Relaxed crystal structures

RbGaTe2 (I4/mcm), relaxed in r2SCAN+rVV10:
{"group": "I4/mcm", "cell": {"a": 8.745, "c": 7.02}, "sites": [["Rb", "4a", 0, 0, 0.25], ["Ga", "4b", 0, 0.5, 0.25], ["Te", "8h", 0.161, 0.661, 0]]}

HgSiTe2 (I4/mcm), relaxed in r2SCAN+rVV10:
{"group": "I4/mcm", "cell": {"a": 8.816, "c": 6.466}, "sites": [["Hg", "4a", 0, 0, 0.25], ["Si", "4b", 0, 0.5, 0.25], ["Te", "8h", 0.1561, 0.6561, 0]]}

CsSnTe2 (I4/mcm), relaxed in r2SCAN+rVV10:
{"group": "I4/mcm", "cell": {"a": 9.106, "c": 7.552}, "sites": [["Cs", "4a", 0, 0, 0.25], ["Sn", "4b", 0, 0.5, 0.25], ["Te", "8h", 0.175, 0.675, 0]]}

CsFeTe2 (I4/mcm), relaxed in r2SCAN+rVV10:
{"group": "I4/mcm", "cell": {"a": 9.045, "c": 6.915}, "sites": [["Cs", "4a", 0, 0, 0.25], ["Fe", "4b", 0, 0.5, 0.25], ["Te", "8h", 0.1528, 0.6528, 0]]}

FrGaTe2 (I4/mcm), relaxed in r2SCAN+rVV10:
{"group": "I4/mcm", "cell": {"a": 9.162, "c": 7.25}, "sites": [["Fr", "4a", 0, 0, 0.25], ["Ga", "4b", 0, 0.5, 0.25], ["Te", "8h", 0.1511, 0.6511, 0]]}
